Relaxed crystal structures

HgWI6 (P42/mcm), relaxed in r2SCAN+rVV10:
{"group": "P4_2/mcm", "cell": {"a": 6.756, "c": 13.173}, "sites": [["Hg", "2b", 0, 0, 0.25], ["W", "2c", 0.5, 0.5, 0], ["I", "4i", 0.2182, 0.2182, 0], ["I", "8o", 0.3017, 0.3017, 0.3528]]}

HgWI6 (P-1), relaxed in r2SCAN+rVV10:
{"group": "P-1", "cell": {"a": 7.443, "b": 7.744, "c": 11.599, "alpha": 88.41, "beta": 66.72, "gamma": 107.06}, "sites": [["W", "2i", -0.0002, 0.2038, 0.0005], ["Hg", "2i", 0.5052, 0.2522, 0.4977], ["I", "2i", 0.3358, 0.0981, 0.925], ["I", "2i", 0.2808, 0.5818, 0.9377], ["I", "2i", -0.0278, 0.2205, 0.237], ["I", "2i", -0.0289, 0.7423, 0.2372], ["I", "2i", 0.3067, 0.0261, 0.389], ["I", "2i", 0.3033, 0.5237, 0.3893]]}

HgWI6 (P-3), relaxed in r2SCAN+rVV10:
{"group": "P-3", "cell": {"a": 10.652, "c": 20.879}, "sites": [["W", "6g", 0.1582, 0.0342, 0.052], ["I", "6g", 0.3995, 0.0745, 0.1313], ["I", "6g", 0.3343, 0.0717, 0.9452], ["I", "2c", 0, 0, 0.1646], ["Hg", "2d", "2/3", "1/3", 0.1718], ["I", "2d", "2/3", "1/3", 0.3001], ["I", "6g", 0.5815, 0.8962, 0.2343], ["I", "6g", 0.6028, 0.7504, 0.3356], ["Hg", "1b", 0, 0, 0.5], ["I", "2c", 0, 0, 0.3755], ["Hg", "3f", 0.5, 0, 0.5], ["I", "6g", 0.3864, 0.1407, 0.4472]]}

HgWI6 (P-1), no spin, relaxed in r2SCAN+rVV10:
{"group": "P-1", "cell": {"a": 11.072, "b": 11.993, "c": 14.473, "alpha": 88.05, "beta": 89.46, "gamma": 81.57}, "sites": [["W", "2i", 0.0387, 0.0437, 0.8783], ["W", "2i", 0.0669, 0.1222, 0.0443], ["W", "2i", 0.1534, 0.9087, 1.0101], ["I", "2i", 0.1052, 0.1153, 0.6958], ["I", "2i", 0.1608, 0.3221, 0.0965], ["I", "2i", 0.3873, 0.771, 1.0256], ["I", "2i", 0.275, 0.0768, 0.932], ["I", "2i", 0.948, 0.2713, 0.9073], ["I", "2i", 0.1283, 0.822, 0.8338], ["I", "2i", 0.1925, 0.991, 0.1874], ["I", "2i", 0.0085, 0.5329, 0.3453], ["I", "2i", 0.2298, 0.2059, 0.4351], ["I", "2i", 0.121, 0.8633, 0.5432], ["I", "2i", 0.5501, 0.1029, 0.5936], ["I", "2i", 0.5316, 0.1608, 0.2422], ["I", "2i", 0.3326, 0.555, 0.9276], ["I", "2i", 0.2838, 0.3703, 0.829], ["I", "2i", 0.3684, 0.5899, 0.6344], ["I", "2i", 0.3115, 0.4142, 0.5298], ["I", "2i", 0.3685, 0.6943, 0.3169], ["I", "2i", 0.3432, 0.5118, 0.2062], ["Hg", "2i", 0.1979, 0.3456, 0.2844], ["Hg", "2i", 0.6049, 0.1674, 0.4177], ["Hg", "2i", 0.0954, 0.711, 0.4152]]}

HgWI6 (P-1), relaxed in r2SCAN+rVV10:
{"group": "P-1", "cell": {"a": 10.829, "b": 11.024, "c": 17.566, "alpha": 105.99, "beta": 73.38, "gamma": 84.84}, "sites": [["W", "2i", 0.151, 0.0683, 0.0071], ["W", "2i", 0.9038, 0.1677, 0.0326], ["W", "2i", 0.9551, 0.0075, 0.1127], ["I", "2i", 0.3849, 0.1658, 0.0174], ["I", "2i", 0.7576, 0.4224, 0.0818], ["I", "2i", 0.8884, 0.0109, 0.2859], ["I", "2i", 1.0122, 0.2572, 0.1615], ["I", "2i", 0.0998, 0.2429, 0.9234], ["I", "2i", 0.212, 0.9015, 0.0911], ["I", "2i", 0.6919, 0.1125, 0.1445], ["I", "2i", 0.608, 0.4224, 0.324], ["I", "2i", 0.9367, 0.6448, 0.3472], ["I", "2i", 0.197, 0.9151, 0.4552], ["I", "2i", 0.4659, 0.1625, 0.4657], ["I", "2i", 0.7726, 0.4165, 0.5131], ["I", "2i", 0.321, 0.5026, 0.224], ["I", "2i", 0.2717, 0.5439, 0.0835], ["I", "2i", 0.5578, 0.783, 0.3149], ["I", "2i", 0.5395, 0.8062, 0.1628], ["I", "2i", 0.1304, 0.2647, 0.3715], ["I", "2i", 0.3355, 0.0581, 0.2645], ["Hg", "2i", 0.2886, 0.7648, 0.6169], ["Hg", "2i", 0.6908, 0.6013, 0.4414], ["Hg", "2i", 0.9498, 0.8336, 0.4854]]}

HgWI6 (P-1), relaxed in r2SCAN+rVV10:
{"group": "P-1", "cell": {"a": 11.848, "b": 10.976, "c": 15.445, "alpha": 92.11, "beta": 69.82, "gamma": 87}, "sites": [["W", "2i", 0.1503, 0.0526, -0.004], ["W", "2i", 0.9522, 0.1602, 0.9805], ["W", "2i", 0.9369, 0.0361, 0.1278], ["I", "2i", 0.3885, 0.145, -0.0224], ["I", "2i", 0.8852, 0.4026, 0.9524], ["I", "2i", 0.8337, 0.0841, 0.3247], ["I", "2i", 1.0445, 0.2594, 0.111], ["I", "2i", 0.1719, 0.1882, 0.8424], ["I", "2i", 0.1447, 0.9259, 0.1514], ["I", "2i", 0.7242, 0.1531, 0.1159], ["I", "2i", 0.7715, 0.4773, 0.2578], ["I", "2i", 0.954, 0.7319, 0.3563], ["I", "2i", 0.1805, 0.9697, 0.414], ["I", "2i", 0.426, 0.2298, 0.4228], ["I", "2i", 0.6914, 0.3883, 0.5439], ["I", "2i", 0.5317, 0.5338, 0.1805], ["I", "2i", 0.3389, 0.5798, 0.1196], ["I", "2i", 0.5476, 0.8408, 0.3935], ["I", "2i", 0.4901, 0.9188, 0.2404], ["I", "2i", 0.0786, 0.3595, 0.367], ["I", "2i", 0.354, 0.2, 0.1636], ["Hg", "2i", 0.339, 0.7045, 0.6346], ["Hg", "2i", 0.8412, 0.5415, 0.4388], ["Hg", "2i", 1.0153, 0.8267, 0.5267]]}

HgWI6 (P-1), relaxed in r2SCAN+rVV10:
{"group": "P-1", "cell": {"a": 10.571, "b": 12.684, "c": 14.72, "alpha": 93.76, "beta": 90.44, "gamma": 75.54}, "sites": [["W", "2i", 0.029, 0.0271, 0.8794], ["W", "2i", 0.0801, 0.1106, 0.0409], ["W", "2i", 0.163, 0.8973, 1.0003], ["I", "2i", 0.0612, 0.0807, 0.6995], ["I", "2i", 0.183, 0.2934, 0.099], ["I", "2i", 0.413, 0.7405, 1.0137], ["I", "2i", 0.2897, 0.0362, 0.9159], ["I", "2i", 0.9422, 0.2556, 0.916], ["I", "2i", 0.1174, 0.804, 0.8289], ["I", "2i", 0.2272, 0.9816, 0.1715], ["I", "2i", 0.3424, 0.4547, 0.5591], ["I", "2i", 0.3757, 0.5394, 0.2134], ["I", "2i", 0.2476, 0.8343, 0.4698], ["I", "2i", 0.4423, 0.1218, 0.6573], ["I", "2i", 0.5597, 0.2335, 0.3088], ["I", "2i", 0.2427, 0.5034, 0.9137], ["I", "2i", 0.2994, 0.3214, 0.7926], ["I", "2i", 0.0052, 0.6314, 0.4218], ["I", "2i", 1.0394, 0.4578, 0.295], ["I", "2i", 0.2834, 0.1784, 0.3828], ["I", "2i", 0.038, 0.1621, 0.437], ["Hg", "2i", 0.559, 0.7069, 0.8518], ["Hg", "2i", 0.6994, 0.0112, 0.4135], ["Hg", "2i", 0.3716, 0.4974, 0.3887]]}

HgWI6 (P-1), relaxed in r2SCAN+rVV10:
{"group": "P-1", "cell": {"a": 12.576, "b": 10.876, "c": 15.807, "alpha": 82.37, "beta": 113.27, "gamma": 88.07}, "sites": [["W", "2i", 0.1323, 0.047, 0.9804], ["W", "2i", 0.907, 0.1238, 0.9007], ["W", "2i", 0.023, 0.114, 0.0838], ["I", "2i", 0.3349, 0.1176, 0.9492], ["I", "2i", 0.7748, 0.3132, 0.7489], ["I", "2i", 0.0668, 0.2908, 0.214], ["I", "2i", 0.0661, 0.3017, 0.9653], ["I", "2i", 0.0176, 0.0592, 0.787], ["I", "2i", 0.264, 0.0411, 0.1704], ["I", "2i", 0.7866, 0.2038, 0.0026], ["I", "2i", 0.11, 0.4168, 0.7354], ["I", "2i", 0.5806, 0.6416, 0.5887], ["I", "2i", 0.9521, 0.8288, 0.502], ["I", "2i", 0.4194, 0.2302, 0.6965], ["I", "2i", 0.7825, 0.4301, 0.4906], ["I", "2i", 0.3703, 0.0303, 0.5386], ["I", "2i", 0.2962, 0.8706, 0.409], ["I", "2i", 0.7081, 0.2434, 0.3093], ["I", "2i", 0.6741, 0.0617, 0.1896], ["I", "2i", 0.4865, 0.5557, 0.1612], ["I", "2i", 0.4075, 0.3682, 0.0577], ["Hg", "2i", 0.926, 0.3192, 0.3145], ["Hg", "2i", 0.4879, 0.427, 0.6108], ["Hg", "2i", 0.8375, 0.6426, 0.4138]]}

HgWI6 (P42/mcm), relaxed in r2SCAN+rVV10:
{"group": "P4_2/mcm", "cell": {"a": 6.737, "c": 15.725}, "sites": [["Hg", "2d", 0.5, 0.5, 0.25], ["W", "2c", 0.5, 0.5, 0], ["I", "4i", 0.2189, 0.2189, 0], ["I", "8o", 0.2885, 0.2885, 0.3759]]}

HgWI6 (P-1), relaxed in r2SCAN+rVV10:
{"group": "P-1", "cell": {"a": 11.043, "b": 11.01, "c": 18.061, "alpha": 102.67, "beta": 72.99, "gamma": 78.56}, "sites": [["W", "2i", 0.1396, 0.0728, 0.0026], ["W", "2i", 0.8858, 0.1672, 0.0246], ["W", "2i", 0.9555, 0.0167, 0.1109], ["I", "2i", 0.3591, 0.1796, 0.0051], ["I", "2i", 0.7138, 0.4218, 0.0645], ["I", "2i", 0.882, 0.0323, 0.2809], ["I", "2i", 0.9784, 0.2714, 0.146], ["I", "2i", 0.0756, 0.2355, 0.9116], ["I", "2i", 0.2204, 0.9191, 0.0932], ["I", "2i", 0.687, 0.1154, 0.1397], ["I", "2i", 0.589, 0.4205, 0.3231], ["I", "2i", 0.9164, 0.6595, 0.3918], ["I", "2i", 0.1591, 0.965, 0.4036], ["I", "2i", 0.4964, 0.2044, 0.476], ["I", "2i", 0.7724, 0.3591, 0.5073], ["I", "2i", 0.2983, 0.6011, 0.2642], ["I", "2i", 0.2914, 0.5776, 0.1086], ["I", "2i", 0.5439, 0.8167, 0.3429], ["I", "2i", 0.5225, 0.8457, 0.1989], ["I", "2i", 0.1925, 0.3129, 0.3572], ["I", "2i", 0.3074, 0.2331, 0.1772], ["Hg", "2i", -0.012, 0.1826, 0.3799], ["Hg", "2i", 0.7378, 0.5232, 0.3946], ["Hg", "2i", 0.2887, 0.1244, 0.4596]]}

HgWI6 (P-1), relaxed in HSE06+D3:
{"group": "P-1", "cell": {"a": 11.666, "b": 10.722, "c": 15.363, "alpha": 92.95, "beta": 69.26, "gamma": 86.73}, "sites": [["W", "2i", 0.1514, 0.054, -0.0027], ["W", "2i", 0.95, 0.1639, 0.983], ["W", "2i", 0.9335, 0.0357, 0.1293], ["I", "2i", 0.3885, 0.1476, -0.0169], ["I", "2i", 0.8809, 0.4104, 0.959], ["I", "2i", 0.8312, 0.0812, 0.3264], ["I", "2i", 0.038, 0.2628, 0.1157], ["I", "2i", 0.1736, 0.1924, 0.846], ["I", "2i", 0.1441, 0.9238, 0.1502], ["I", "2i", 0.7194, 0.1548, 0.1176], ["I", "2i", 0.757, 0.4751, 0.2624], ["I", "2i", 0.961, 0.7293, 0.3494], ["I", "2i", 0.1826, 0.9623, 0.4153], ["I", "2i", 0.4145, 0.227, 0.4402], ["I", "2i", 0.6908, 0.3918, 0.5462], ["I", "2i", 0.5289, 0.5406, 0.1788], ["I", "2i", 0.3393, 0.5845, 0.1153], ["I", "2i", 0.5453, 0.8477, 0.3835], ["I", "2i", 0.484, 0.929, 0.2358], ["I", "2i", 0.0856, 0.3614, 0.3669], ["I", "2i", 0.334, 0.2139, 0.168], ["Hg", "2i", 0.3483, 0.7096, 0.6266], ["Hg", "2i", 0.8371, 0.5413, 0.4306], ["Hg", "2i", 0.0059, 0.8261, 0.5268]]}

HgWI6 (P-1), relaxed in HSE06+D3:
{"group": "P-1", "cell": {"a": 7.21, "b": 7.634, "c": 11.56, "alpha": 87.75, "beta": 66.69, "gamma": 107.79}, "sites": [["W", "2i", 0.0001, 0.2038, 0.0002], ["Hg", "2i", 0.5177, 0.2551, 0.4934], ["I", "2i", 0.3495, 0.1049, 0.9193], ["I", "2i", 0.2885, 0.5873, 0.9331], ["I", "2i", -0.0156, 0.2193, 0.2327], ["I", "2i", -0.023, 0.7405, 0.2345], ["I", "2i", 0.307, 0.0225, 0.39], ["I", "2i", 0.2984, 0.5148, 0.3899]]}

HgWI6 (P-1), relaxed in r2SCAN+rVV10:
{"group": "P-1", "cell": {"a": 7.132, "b": 8.782, "c": 10.258, "alpha": 99.31, "beta": 99.82, "gamma": 109.12}, "sites": [["Hg", "2i", 0.1812, 0.1993, 0.457], ["W", "2i", 0.4929, 0.4329, 0.1129], ["I", "2i", 0.204, 0.2881, 0.8814], ["I", "2i", 0.2345, 0.1359, 0.1904], ["I", "2i", 0.2668, 0.9602, 0.5843], ["I", "2i", 0.2704, 0.5162, 0.6096], ["I", "2i", 0.2791, 0.5858, 0.2321], ["I", "2i", 0.2927, 0.7602, 0.9373]]}

HgWI6 (P-1), relaxed in HSE06+D3:
{"group": "P-1", "cell": {"a": 7.002, "b": 8.602, "c": 10.071, "alpha": 99.25, "beta": 100.59, "gamma": 108.92}, "sites": [["Hg", "2i", 0.1731, 0.1993, 0.4525], ["W", "2i", 0.4911, 0.4303, 0.1127], ["I", "2i", 0.1999, 0.2863, 0.8757], ["I", "2i", 0.2317, 0.132, 0.186], ["I", "2i", 0.2735, 0.9636, 0.5865], ["I", "2i", 0.273, 0.5215, 0.6069], ["I", "2i", 0.2757, 0.587, 0.2308], ["I", "2i", 0.2908, 0.7638, 0.9376]]}
